Relaxed point defects in Ca3Ta4O12F2 (R-3m)

Each is one defect in a periodic cell, named by the atoms that it adds and removes. Nearby atoms may have rearranged, and its site needn't be the most stable one. Unless it was free, the lattice is the bulk crystal's, which may come from another functional.

Ta in place of one O atom (Ca12F8O47Ta17, charge +3), loosely relaxed in r2SCAN:
84
Lattice="0 8.5698 5.9366 7.4216 -4.2849 5.9366 7.4216 4.2849 -5.9366" pbc="T T T"
F 7.464 4.32 -3.417
Ta 11.152 2.132 -2.871
Ca 7.644 2.19 -2.839
O 5.374 2.506 -2.086
O 7.389 6.991 -1.9
O 9.718 3.043 -1.837
O 5.997 4.971 -0.631
O 7.496 2.688 -0.399
O 8.713 5.15 -0.354
Ta 5.612 3.055 -0.15
Ta 7.266 6.361 -0.031
Ta 3.691 -0.071 0.108
Ta 9.322 3.314 0.07
Ta 9.214 9.54 0.15
Ta 11.14 0.147 0.193
O 3.753 3.642 0.219
O 5.63 7.755 0.295
O 5.113 1.252 0.436
O 11.171 3.851 0.425
O 2.323 1.304 0.518
O 12.508 1.453 0.544
O 9.784 1.46 0.622
O 8.541 7.765 0.582
O 7.332 10.169 0.651
O 5.935 3.394 1.813
O 1.525 3.493 1.847
O 13.456 3.529 1.923
O 6.977 5.938 1.853
O 11.214 -0.564 2.013
O 3.705 -0.454 2.038
O 8.866 3.613 1.979
O 9.668 9.855 2.046
F 3.698 6.616 2.288
F 11.133 6.543 2.391
F 7.462 0.047 2.508
Ca 3.751 4.254 2.567
Ca 11.246 4.374 2.823
Ca 13.049 1.189 2.911
Ta 0.132 4.304 2.903
Ta 7.269 4.294 2.905
Ta 3.811 10.467 2.889
Ca 7.314 -2.096 3.024
Ca 1.914 1.103 2.964
Ca 5.575 1.094 2.968
Ca 9.275 1.215 2.991
Ca 9.34 7.638 3.02
Ca 5.647 7.381 3.436
F 3.743 2.25 3.458
F 11.179 2.248 3.48
Ca 1.774 7.393 3.452
F 7.435 8.598 3.583
O 9.631 -1.664 3.898
O 13.454 5.282 3.872
O 8.574 5.461 3.902
O 5.2 -1.265 4.036
O 7.434 2.678 4.007
O 5.794 5.005 4.058
O 1.461 5.103 4.132
O 3.634 8.913 4.114
O 11.07 9.112 4.175
O 11.072 5.025 5.119
O 8.902 0.742 5.382
O 7.429 -1.592 5.486
O 12.568 7.411 5.525
O 6.197 0.856 5.555
O 5.018 7.084 5.629
O 9.712 7.346 5.617
Ta 9.027 5.604 5.741
Ta 13.075 5.642 5.728
O 2.281 7.136 5.681
Ta 9.314 -1.209 5.767
O 3.622 4.66 5.774
Ta 5.621 -0.963 5.941
Ta 7.659 2.146 5.911
Ta 5.439 5.186 6.012
O 9.158 3.523 6.096
O 6.232 3.474 6.438
O 7.342 5.922 6.468
Ta 11.255 3.973 6.795
O 9.887 5.301 7.618
O 7.724 1.744 7.847
O 5.125 5.498 7.954
Ca 5.622 3.244 8.798
F 7.416 4.33 9.485

Ta in place of one O atom (Ca12F8O47Ta17, charge +5), loosely relaxed in r2SCAN:
84
Lattice="0 8.5698 5.9366 7.4216 -4.2849 5.9366 7.4216 4.2849 -5.9366" pbc="T T T"
F 7.476 4.352 -3.452
Ca 5.608 5.412 -2.965
Ca 7.63 2.22 -2.841
O 5.334 2.828 -2.127
O 9.764 3.039 -1.91
O 7.244 6.997 -1.795
O 6.011 5.012 -0.514
O 8.845 5.132 -0.461
O 7.502 2.722 -0.439
Ta 5.626 3.114 -0.071
Ta 11.23 0.146 0.03
O 5.064 1.252 -0.005
Ta 1.882 3.143 -0.02
Ta 9.364 3.197 0.023
Ta 7.456 6.24 -0.018
Ta 9.256 9.552 0.123
O 2.353 1.275 0.313
O 3.762 3.629 0.392
O 11.178 3.804 0.426
O 9.801 1.395 0.503
O 12.555 1.428 0.452
O 8.55 7.785 0.564
O 7.339 10.18 0.655
O 5.423 7.984 0.869
O 3.78 -0.436 1.882
O 11.173 -0.449 1.915
O 6.015 3.243 1.862
O 1.455 3.373 1.935
O 8.891 3.509 1.918
O 13.4 3.491 1.945
O 7.169 5.877 1.881
O 9.71 9.887 1.997
F 3.566 6.501 2.291
F 11.112 6.469 2.413
F 7.431 0.074 2.474
Ca 3.739 4.226 2.75
Ca 1.974 1.025 2.853
Ta 7.379 4.209 2.925
Ca 11.161 4.315 2.885
Ca 9.319 7.615 2.935
Ta 3.793 -2.129 3.01
Ca 7.378 -2.089 2.96
Ta 11.167 -2.059 2.969
Ca 9.31 1.108 2.988
Ta 0.036 4.242 2.969
Ca 5.672 1.142 3.255
Ca 5.768 7.249 3.267
Ca 1.562 7.266 3.42
O 3.769 8.792 3.371
F 3.736 2.173 3.491
F 11.156 2.192 3.511
F 7.427 8.619 3.489
O 8.741 5.263 3.931
O 9.658 -1.397 3.952
O 5.191 -1.198 4.019
O 5.844 4.937 3.997
O 13.374 5.171 4.027
O 11.232 9.087 4.033
O 7.547 2.656 4.1
O 1.408 5.048 4.133
O 11.04 4.925 5.448
O 4.969 7.072 5.417
O 9.702 7.424 5.395
O 7.447 -1.55 5.488
O 8.935 0.79 5.546
O 6.209 0.876 5.601
O 2.281 7.144 5.55
O 12.54 7.306 5.553
O 3.63 4.663 5.684
Ta 9.059 5.731 5.767
Ta 5.466 5.201 5.933
Ta 13.071 5.535 5.872
Ta 5.632 -0.959 5.95
Ta 7.654 2.163 6.021
Ta 3.722 8.454 5.967
O 7.296 6.025 6.296
O 6.226 3.508 6.444
O 9.115 3.551 6.521
Ta 10.987 4.097 7.232
O 9.693 5.706 7.669
O 7.541 1.691 7.939
O 5.167 5.595 7.851
Ca 5.541 3.262 8.809
F 7.327 4.358 9.492

Ta in place of one O atom (Ca12F8O47Ta17, charge +7), loosely relaxed in r2SCAN:
84
Lattice="0 8.5698 5.9366 7.4216 -4.2849 5.9366 7.4216 4.2849 -5.9366" pbc="T T T"
F 7.419 4.29 -3.546
Ta 11.089 2.162 -2.95
O 5.212 2.927 -1.913
O 7.538 6.878 -1.922
O 9.633 2.9 -1.832
O 5.989 5.133 -0.523
O 8.58 4.854 -0.358
O 6.941 1.828 -0.124
Ta 5.567 3.414 -0.051
Ta 7.463 6.453 -0.025
Ta 9.275 9.595 -0.024
Ta 9.421 3.211 0.113
O 9.363 1.19 0.414
O 2.468 1.358 0.404
O 12.314 1.4 0.408
O 3.769 3.618 0.402
O 8.872 7.734 0.419
O 6.05 7.768 0.376
O 7.43 10.16 0.378
O 11.121 3.765 0.517
O 3.69 -0.467 1.885
O 11.134 -0.496 1.891
O 1.47 3.437 1.866
O 13.452 3.369 1.926
O 5.96 3.465 1.885
O 7.378 5.983 1.912
O 5.198 9.853 1.895
O 9.64 9.901 1.913
F 7.421 0 2.036
O 8.83 3.387 1.972
F 3.704 6.426 2.387
F 11.171 6.405 2.422
Ca 5.551 7.504 2.699
Ca 7.41 10.722 2.701
Ca 9.34 7.464 2.79
Ca 1.835 1.089 2.934
Ca 12.965 1.069 2.883
Ca 3.685 4.294 2.93
Ta 0.034 4.266 2.964
Ta 7.383 4.313 2.985
Ca 11.138 4.298 3.049
Ca 12.978 7.49 3.048
Ta 3.731 10.7 2.957
Ca 7.371 -2.18 3.089
Ca 9.282 1.136 3.088
Ca 5.523 1.097 3.315
F 11.144 2.14 3.487
F 3.667 2.169 3.537
F 7.502 8.522 3.862
O 9.687 -1.309 3.993
O 5.12 -1.233 4.046
O 7.338 2.611 4.046
O 1.523 5.031 4.015
O 13.412 5.113 3.988
O 8.855 5.168 4
O 3.781 9.015 4.022
O 11.084 9.029 4
O 6.017 5.207 4.103
O 2.254 7.249 5.415
O 7.428 -1.628 5.484
O 8.834 0.809 5.483
O 11.081 4.941 5.48
O 12.394 7.216 5.48
O 9.344 7.46 5.536
O 6.045 0.794 5.576
O 3.797 5.149 5.579
O 5.598 8.069 5.812
Ta 9.263 -1.061 5.902
Ta 13.005 5.347 5.896
Ta 9.285 5.376 5.913
Ta 3.537 8.472 5.886
Ta 7.496 8.527 5.921
Ta 11.118 8.555 5.914
Ta 5.619 -1.084 5.964
Ta 7.459 2.104 5.963
Ta 5.642 5.236 6.049
O 8.656 3.633 6.344
O 7.363 6.296 6.352
O 6.01 3.485 6.45
O 9.707 5.602 7.827
O 7.519 1.663 7.862
O 5.194 5.657 7.909
Ca 9.268 3.235 8.818
F 7.429 4.276 9.424

Ta in place of one O atom (Ca12F8O47Ta17, charge -1), loosely relaxed in r2SCAN:
84
Lattice="0 8.5698 5.9366 7.4216 -4.2849 5.9366 7.4216 4.2849 -5.9366" pbc="T T T"
F 7.428 4.356 -3.571
Ca 5.617 5.456 -2.917
Ta 3.768 2.109 -2.715
O 5.219 3.32 -2.103
O 9.699 3.062 -1.952
O 7.438 6.887 -1.895
O 7.408 2.363 -0.508
O 6.138 5.015 -0.383
O 8.798 5.038 -0.376
Ta 3.8 0.241 -0.136
Ta 6.467 0.554 -0.059
Ta 5.401 3.017 -0.135
Ta 2.093 3.075 -0.079
Ta 11.114 -0.03 0.041
Ta 9.357 3.23 0
Ta 7.385 6.385 0.035
Ta 5.57 9.643 0.028
O 11.144 3.661 0.409
O 9.697 1.299 0.459
O 12.514 1.326 0.47
O 6.016 7.766 0.485
O 8.793 7.78 0.481
O 7.416 10.193 0.482
O 2.249 1.276 0.623
O 3.727 3.842 0.622
O 3.795 -0.473 1.84
O 6.014 3.383 1.842
O 11.046 -0.538 1.898
F 7.115 0.178 1.914
O 1.451 3.444 1.9
O 8.848 3.403 1.907
O 13.392 3.434 1.959
O 7.423 5.996 2.003
O 5.184 9.866 2.019
O 9.649 9.858 2.001
F 3.656 6.386 2.366
F 11.104 6.445 2.477
Ca 5.469 7.509 2.815
Ca 7.375 10.794 2.814
Ta 3.733 -2.059 2.929
Ca 9.322 1.027 2.85
Ta 7.364 4.224 2.93
Ca 3.719 4.283 2.948
Ca 9.227 7.533 2.916
Ca 1.852 1.08 2.951
Ta 0.063 4.249 2.952
Ca 1.795 7.406 3.014
Ca 11.072 4.314 3.098
Ca 12.929 7.55 3.084
Ca 5.521 1.095 3.335
F 11.09 2.134 3.502
F 3.662 2.171 3.604
F 7.23 8.682 3.832
O 3.453 8.814 3.83
O 9.509 -1.204 3.866
O 5.208 -1.243 4.016
O 7.39 2.537 4.016
O 8.849 5.014 4.038
O 1.464 5.114 4.04
O 5.912 5.065 3.988
O 11.206 9.11 4.035
O 13.425 5.1 4.066
O 9.723 7.24 5.372
O 5.372 7.402 5.43
O 7.491 -1.623 5.532
O 8.86 0.75 5.534
O 11.139 4.845 5.51
O 12.506 7.214 5.504
O 6.08 0.774 5.586
O 3.748 4.86 5.56
O 2.439 7.176 5.553
Ta 5.594 5.281 5.938
Ta 5.7 -1.158 5.956
Ta 7.563 2.068 5.955
Ta 1.877 5.411 5.968
Ta 9.295 5.385 5.98
O 6.112 3.515 6.349
O 8.818 3.494 6.408
O 7.435 5.949 6.399
O 5.187 5.628 7.846
O 9.698 5.695 7.838
O 7.431 1.681 7.896
Ca 7.484 6.41 8.79
F 7.409 4.325 9.441

Ta in place of one O atom (Ca12F8O47Ta17, charge -3), loosely relaxed in r2SCAN:
84
Lattice="0 8.5698 5.9366 7.4216 -4.2849 5.9366 7.4216 4.2849 -5.9366" pbc="T T T"
F 7.43 4.383 -3.477
Ta 7.443 8.556 -2.899
O 5.212 2.922 -2.045
O 9.791 3.28 -1.936
O 7.391 6.933 -1.82
O 7.467 2.745 -0.536
O 5.944 5.105 -0.498
O 8.663 5.16 -0.202
Ta 1.923 3.119 -0.089
Ta 5.617 3.217 -0.147
Ta 9.321 3.301 -0.016
Ta 7.241 6.536 0.118
Ta 9.231 9.65 0.105
Ta 11.224 -0.062 0.168
O 5.143 1.299 0.259
O 2.39 1.256 0.444
O 9.762 1.479 0.439
O 3.748 3.676 0.45
O 11.183 3.814 0.459
O 7.358 10.247 0.5
O 12.526 1.331 0.556
O 5.763 7.765 0.575
O 8.62 7.844 0.61
O 3.838 -0.49 1.804
O 6.009 3.33 1.842
O 1.481 3.379 1.938
O 13.418 3.399 1.986
O 8.869 3.486 1.954
O 7.175 5.912 1.987
O 9.606 9.999 2.022
O 10.713 -0.275 2.053
F 7.455 -0.061 2.437
F 3.729 6.411 2.381
F 11.076 6.511 2.397
Ca 5.552 1.016 2.649
Ca 1.928 1.077 2.802
Ca 9.22 1.243 2.837
Ca 3.738 4.187 2.782
Ca 11.192 4.34 2.901
Ca 7.32 10.774 2.875
Ta 3.743 -2.088 3.021
Ca 12.984 1.152 3.012
Ta 7.403 4.249 3.005
Ca 7.564 -2.206 3.058
Ca 9.393 7.761 3.123
Ca 1.763 7.351 3.215
Ca 5.713 7.247 3.275
F 3.792 2.083 3.472
F 11.109 2.213 3.501
F 7.395 8.635 3.514
O 3.839 8.803 3.78
O 5.193 -1.214 4.036
O 7.434 2.555 4.031
O 8.717 5.176 4.036
O 13.491 5.216 3.956
O 9.738 -1.529 4.063
O 5.808 4.935 4.05
O 1.532 5.041 4.087
O 10.969 9.267 4.155
O 12.414 7.39 4.999
O 11.145 4.791 5.156
O 8.9 0.74 5.441
O 9.648 7.391 5.431
O 7.44 -1.647 5.505
O 5.108 7.118 5.514
O 2.319 7.205 5.485
O 6.199 0.763 5.717
O 3.657 4.792 5.784
Ta 3.775 8.547 5.754
Ta 9.363 5.559 5.941
Ta 5.622 -1.03 5.969
Ta 7.665 2.142 5.96
Ta 5.595 5.243 6.038
Ta 12.841 5.777 6.019
O 9.056 3.426 6.346
O 6.169 3.42 6.419
O 7.387 5.844 6.391
Ta 11.197 4.24 7.226
O 7.629 1.679 7.892
O 9.49 5.449 7.986
O 5.161 5.508 7.96
Ta 11.266 6.462 8.516
Ca 5.678 3.067 8.749
F 7.374 4.228 9.553

Ta in place of one O atom (Ca12F8O47Ta17, charge +2, atomic moments summing to 0.7 μB), loosely relaxed in r2SCAN:
84
Lattice="0 8.5698 5.9366 7.4216 -4.2849 5.9366 7.4216 4.2849 -5.9366" pbc="T T T"
F 7.452 4.315 -3.442
Ta 11.143 2.148 -2.881
Ca 7.615 2.191 -2.845
O 5.357 2.505 -2.038
O 7.4 6.978 -1.912
O 9.708 3.065 -1.841
O 6 4.969 -0.64
O 7.497 2.687 -0.385
O 8.708 5.149 -0.34
Ta 5.611 3.06 -0.142
Ta 7.254 6.376 -0.035
Ta 9.325 3.321 0.072
Ta 9.192 9.551 0.146
Ta 11.145 0.147 0.184
O 3.759 3.66 0.251
O 5.626 7.712 0.282
O 11.179 3.853 0.423
O 2.329 1.312 0.498
O 5.115 1.255 0.46
O 12.521 1.457 0.526
O 9.785 1.47 0.632
O 8.545 7.762 0.577
O 7.335 10.157 0.625
O 5.928 3.394 1.834
O 1.509 3.51 1.837
O 13.454 3.538 1.92
O 6.977 5.931 1.852
O 3.692 -0.452 2.021
O 11.25 -0.524 1.998
O 8.876 3.628 1.992
O 9.651 9.873 2.041
F 3.72 6.572 2.294
F 11.14 6.551 2.411
F 7.459 0.049 2.495
Ca 3.729 4.239 2.593
Ca 11.279 4.376 2.815
Ta 3.871 10.438 2.8
Ca 1.901 1.104 2.932
Ca 13.032 1.172 2.897
Ta 0.124 4.316 2.923
Ta 7.27 4.293 2.91
Ca 7.349 -2.094 3.019
Ca 5.569 1.091 2.952
Ca 9.287 1.196 2.994
Ca 9.35 7.654 3.039
Ca 1.8 7.401 3.429
Ca 5.645 7.356 3.436
F 3.732 2.229 3.471
F 11.183 2.255 3.486
F 7.425 8.597 3.577
O 9.674 -1.572 3.881
O 13.483 5.288 3.91
O 8.54 5.487 3.921
O 5.195 -1.255 4.03
O 7.431 2.671 4.005
O 5.788 4.996 4.073
O 1.499 5.096 4.118
O 3.686 8.891 4.096
O 11.023 9.134 4.164
O 11.043 5.015 5.105
O 8.904 0.76 5.384
O 7.439 -1.586 5.466
O 6.191 0.855 5.545
O 12.526 7.41 5.476
O 5.037 7.082 5.645
O 9.702 7.342 5.639
Ta 9.336 -1.194 5.738
O 2.288 7.143 5.664
O 3.619 4.667 5.797
Ta 9.039 5.59 5.754
Ta 13.008 5.623 5.802
Ta 5.632 -0.967 5.934
Ta 7.644 2.143 5.914
Ta 5.434 5.181 6.029
Ta 3.7 8.507 6.014
O 9.134 3.514 6.077
O 6.217 3.463 6.451
O 7.348 5.898 6.49
Ta 11.232 3.922 6.772
O 9.866 5.257 7.66
O 7.718 1.759 7.853
O 5.126 5.493 7.974
Ca 5.642 3.231 8.848
F 7.44 4.336 9.502

Ta in place of one O atom (Ca12F8O47Ta17, charge +4, atomic moments summing to 0.8 μB), loosely relaxed in r2SCAN:
84
Lattice="0 8.5698 5.9366 7.4216 -4.2849 5.9366 7.4216 4.2849 -5.9366" pbc="T T T"
F 7.449 4.324 -3.422
Ta 11.147 2.143 -2.882
Ca 7.623 2.199 -2.835
O 5.328 2.546 -2.067
O 7.38 6.991 -1.901
O 9.717 3.053 -1.85
O 6 4.979 -0.618
O 7.491 2.696 -0.402
O 8.726 5.153 -0.363
Ta 5.612 3.072 -0.132
Ta 7.293 6.355 -0.037
Ta 9.321 3.31 0.061
Ta 9.247 9.537 0.142
Ta 11.139 0.161 0.162
O 3.745 3.648 0.25
O 5.619 7.754 0.264
O 5.112 1.259 0.428
O 11.167 3.846 0.425
O 2.336 1.296 0.464
O 12.509 1.45 0.549
O 9.785 1.459 0.615
O 8.541 7.778 0.57
O 7.342 10.175 0.656
O 5.937 3.397 1.828
O 1.517 3.471 1.86
O 13.443 3.553 1.93
O 7 5.942 1.855
O 11.202 -0.57 2.001
O 3.716 -0.465 2
O 8.869 3.616 1.972
O 9.667 9.858 2.043
F 3.678 6.577 2.255
F 11.13 6.548 2.408
F 7.468 0.045 2.517
Ca 3.756 4.238 2.613
Ca 11.233 4.379 2.813
Ca 1.92 1.075 2.94
Ca 13.048 1.206 2.927
Ta 0.126 4.308 2.919
Ta 7.283 4.295 2.909
Ta 3.734 10.549 2.939
Ca 7.282 -2.091 3.045
Ca 5.576 1.09 2.956
Ca 9.263 1.244 2.989
Ca 9.332 7.636 3.025
Ca 5.668 7.347 3.409
Ca 1.764 7.392 3.433
F 3.737 2.223 3.461
F 11.172 2.26 3.499
F 7.422 8.606 3.563
O 9.624 -1.63 3.907
O 13.481 5.303 3.901
O 8.58 5.448 3.936
O 5.188 -1.262 4.042
O 7.445 2.679 4.009
O 3.702 8.897 4.043
O 5.808 5.004 4.063
O 1.467 5.099 4.127
O 11.067 9.114 4.166
O 11.091 5.018 5.141
O 8.9 0.744 5.385
O 7.427 -1.585 5.494
O 12.562 7.398 5.546
O 6.186 0.855 5.552
O 5.031 7.086 5.609
O 9.718 7.337 5.634
Ta 13.11 5.647 5.744
O 2.302 7.134 5.656
Ta 9.301 -1.181 5.828
O 3.637 4.653 5.777
Ta 9.026 5.608 5.774
Ta 5.611 -0.969 5.949
Ta 7.625 2.127 5.906
Ta 5.453 5.194 6.016
Ta 3.711 8.504 6.021
O 9.16 3.511 6.105
O 6.24 3.48 6.438
O 7.348 5.927 6.496
Ta 11.21 3.856 6.708
O 9.935 5.255 7.632
O 7.713 1.731 7.843
O 5.122 5.505 7.953
Ca 5.625 3.242 8.795
F 7.412 4.334 9.485

Ta in place of one O atom (Ca12F8O47Ta17, charge +6, atomic moments summing to 0.8 μB), loosely relaxed in r2SCAN:
84
Lattice="0 8.5698 5.9366 7.4216 -4.2849 5.9366 7.4216 4.2849 -5.9366" pbc="T T T"
F 7.419 4.278 -3.499
Ta 11.107 2.16 -2.96
Ca 9.258 5.347 -2.924
O 5.154 2.91 -1.918
O 9.632 2.917 -1.877
O 7.553 6.894 -1.92
O 5.996 5.148 -0.558
O 8.621 4.904 -0.378
O 7.259 2.244 -0.311
Ta 5.638 3.418 -0.099
Ta 13 3.189 0.037
Ta 7.481 6.468 -0.02
Ta 5.588 9.628 -0.028
Ta 9.276 3.154 0.059
O 9.405 1.13 0.434
O 2.378 1.343 0.436
O 12.402 1.341 0.435
O 3.782 3.541 0.378
O 8.871 7.737 0.447
O 6.049 7.762 0.381
O 7.429 10.15 0.411
O 11.06 3.611 0.471
O 11.135 -0.511 1.895
O 3.697 -0.438 1.918
O 5.944 3.436 1.865
O 13.417 3.4 1.942
O 1.482 3.479 1.876
O 7.351 5.961 1.9
O 5.159 9.825 1.899
O 9.654 9.887 1.927
O 8.808 3.376 1.962
F 7.439 0.016 2.137
F 3.7 6.421 2.382
F 11.157 6.398 2.442
Ca 5.562 7.495 2.695
Ca 9.317 7.449 2.845
Ca 7.431 10.708 2.808
Ca 12.947 1.046 2.853
Ca 3.702 4.268 2.877
Ta 0.032 4.27 2.964
Ta 7.365 4.282 2.971
Ca 11.122 4.267 2.989
Ca 7.382 -2.159 3.094
Ca 9.283 1.117 3.073
Ca 12.994 7.442 3.063
Ca 5.529 1.052 3.277
F 11.142 2.129 3.499
F 3.682 2.16 3.538
F 7.477 8.545 3.801
O 5.137 -1.259 4.044
O 9.655 -1.317 3.991
O 7.317 2.595 4.044
O 1.491 5.071 4.036
O 8.833 5.145 3.979
O 13.412 5.122 3.998
O 3.712 9.001 4.018
O 11.122 9.051 4.017
O 5.973 5.161 4.078
O 7.42 -1.599 5.511
O 8.848 0.819 5.485
O 11.07 4.929 5.483
O 2.353 7.226 5.484
O 12.417 7.201 5.481
O 9.423 7.405 5.496
O 6.027 0.785 5.578
O 3.794 5.059 5.574
Ta 9.279 -1.055 5.909
Ta 1.867 5.321 5.928
Ta 9.275 5.387 5.885
O 5.612 8.53 5.925
Ta 11.144 8.546 5.92
Ta 3.554 8.553 5.932
Ta 7.561 8.559 5.936
Ta 7.455 2.082 5.957
Ta 5.641 5.155 6.037
O 8.609 3.642 6.326
O 7.29 6.304 6.268
O 5.98 3.417 6.491
O 9.646 5.61 7.819
O 7.516 1.668 7.866
O 5.178 5.677 7.862
Ca 9.269 3.234 8.833
Ta 11.115 6.393 8.888
F 7.422 4.279 9.428

Ta in place of one O atom (Ca12F8O47Ta17, charge -2, atomic moments summing to 0.8 μB), loosely relaxed in r2SCAN:
84
Lattice="0 8.5698 5.9366 7.4216 -4.2849 5.9366 7.4216 4.2849 -5.9366" pbc="T T T"
F 7.422 4.39 -3.475
Ca 7.391 2.218 -3.028
Ta 11.149 2.154 -2.868
O 5.218 2.766 -2.044
O 9.735 3.19 -1.888
O 7.449 6.968 -1.878
O 5.967 5.08 -0.577
O 7.47 2.714 -0.489
Ta 5.605 3.176 -0.16
O 8.677 5.143 -0.236
Ta 9.324 3.197 0.045
Ta 13.033 3.152 0.042
Ta 7.314 6.446 0.026
Ta 9.232 9.638 0.119
O 3.737 3.704 0.322
O 5.165 1.326 0.442
O 11.174 3.787 0.437
O 5.673 7.79 0.371
O 2.389 1.298 0.477
O 7.335 10.203 0.531
O 12.496 1.324 0.574
O 9.769 1.424 0.556
O 8.602 7.828 0.585
O 5.961 3.463 1.828
O 3.799 -0.453 1.942
O 1.502 3.467 1.874
O 7.078 5.986 1.935
O 8.87 3.549 1.975
O 13.428 3.453 1.97
O 9.614 9.953 2.044
O 10.941 -0.356 2.153
F 3.674 6.491 2.344
F 11.095 6.558 2.397
F 7.455 -0.021 2.462
Ca 3.718 4.211 2.675
Ca 11.236 4.362 2.761
Ca 1.915 1.095 2.873
Ca 5.589 1.081 2.859
Ca 9.278 1.168 2.941
Ca 12.959 1.145 2.977
Ta 0.064 4.339 3.003
Ta 7.37 4.337 2.988
Ca 9.327 7.696 3.105
Ca 5.633 7.352 3.335
Ca 1.803 7.467 3.358
F 3.757 2.171 3.502
F 7.366 8.651 3.507
F 11.129 2.273 3.551
O 13.541 5.288 3.922
O 9.622 -1.567 3.962
O 7.362 2.614 3.98
O 8.638 5.341 4.024
O 3.897 8.965 4.003
O 5.208 -1.263 4.053
O 5.801 5.015 4.072
O 1.553 5.092 4.094
O 10.999 9.228 4.2
O 11.133 4.921 4.983
O 12.541 7.416 5.13
O 8.873 0.734 5.352
O 9.592 7.46 5.436
O 7.428 -1.678 5.532
O 6.188 0.748 5.641
O 5.137 7.145 5.597
O 2.346 7.215 5.578
Ta 9.329 -1.176 5.775
O 3.674 4.808 5.822
Ta 7.575 2.095 5.896
Ta 9.392 5.561 5.93
Ta 3.799 8.569 5.92
Ta 12.811 5.706 6.045
O 9.118 3.398 6.09
Ta 5.6 5.259 6.057
Ta 11.184 8.395 6.13
O 6.176 3.427 6.416
O 7.441 5.816 6.497
Ta 11.088 3.786 6.724
O 7.705 1.747 7.845
O 9.629 5.142 7.978
O 5.164 5.513 7.982
Ta 11.282 6.266 8.488
Ca 5.678 3.125 8.799
Ca 7.47 6.38 8.939
F 7.373 4.275 9.603

Ta in place of one Ca atom (Ca11F8O48Ta17, charge +3), loosely relaxed in r2SCAN:
84
Lattice="0 8.5698 5.9366 7.4216 -4.2849 5.9366 7.4216 4.2849 -5.9366" pbc="T T T"
F 7.414 4.325 -3.471
Ca 5.614 5.473 -2.916
O 5.219 2.889 -2.032
O 7.674 6.913 -1.875
O 9.849 3.134 -1.735
O 6.122 5.069 -0.586
O 7.472 2.711 -0.344
Ta 5.544 3.237 -0.128
O 8.849 5.076 -0.06
Ta 3.789 -0.002 0.003
Ta 11.154 -0.002 0.002
Ta 7.462 6.432 0.034
Ta 9.234 3.176 0.07
Ta 9.337 9.642 0.087
Ta 13.045 3.25 0.164
O 3.723 3.798 0.2
O 5.983 7.764 0.284
O 2.366 1.362 0.398
O 5.104 1.382 0.369
O 7.396 10.159 0.382
O 9.756 1.343 0.5
O 12.449 1.385 0.456
O 8.754 7.82 0.619
O 11.129 3.826 1.123
O 5.872 3.507 1.834
O 5.124 9.821 1.788
O 11.088 -0.497 1.923
O 3.736 -0.435 1.947
O 1.601 3.488 1.87
O 7.153 5.957 1.933
O 13.599 3.32 2.024
O 9.622 10.017 2.026
O 8.9 3.361 2.168
F 3.681 6.405 2.415
F 7.351 -0.083 2.465
F 11.052 6.148 2.491
Ca 7.276 10.712 2.743
Ca 1.895 1.118 2.77
Ca 5.529 7.533 2.825
Ca 9.273 0.887 2.882
Ta 3.718 10.634 2.905
Ta 3.735 -2.072 3.042
Ta 0.174 4.284 2.973
Ca 3.687 4.291 3.042
Ta 7.157 4.28 2.968
Ta 10.516 4.279 2.96
Ca 9.284 7.677 3.047
Ca 5.538 1.024 3.096
Ca 1.891 7.438 3.19
Ca 7.27 -2.147 3.251
F 11.041 2.407 3.431
F 3.694 2.146 3.525
F 7.349 8.625 3.461
O 8.903 5.195 3.733
O 9.608 -1.461 3.919
O 13.61 5.253 3.928
O 7.155 2.603 3.99
O 3.714 8.998 3.986
O 11.116 9.057 4
O 1.586 5.095 4.082
O 5.853 5.054 4.082
O 5.13 -1.259 4.157
O 11.12 4.735 4.797
O 8.748 0.747 5.317
O 9.767 7.217 5.399
O 5.105 7.191 5.548
O 12.457 7.186 5.479
O 7.386 -1.582 5.588
O 5.974 0.808 5.638
O 2.363 7.209 5.55
O 3.732 4.777 5.702
Ta 13.071 5.338 5.796
Ta 9.27 5.383 5.842
Ta 9.318 -1.079 5.869
Ta 7.467 2.132 5.903
O 8.847 3.489 5.964
Ta 5.571 5.345 6.061
O 7.485 5.85 6.207
O 6.125 3.506 6.513
O 9.851 5.438 7.65
O 7.661 1.656 7.808
O 5.237 5.697 7.953
Ca 5.616 3.08 8.848
F 7.41 4.236 9.409
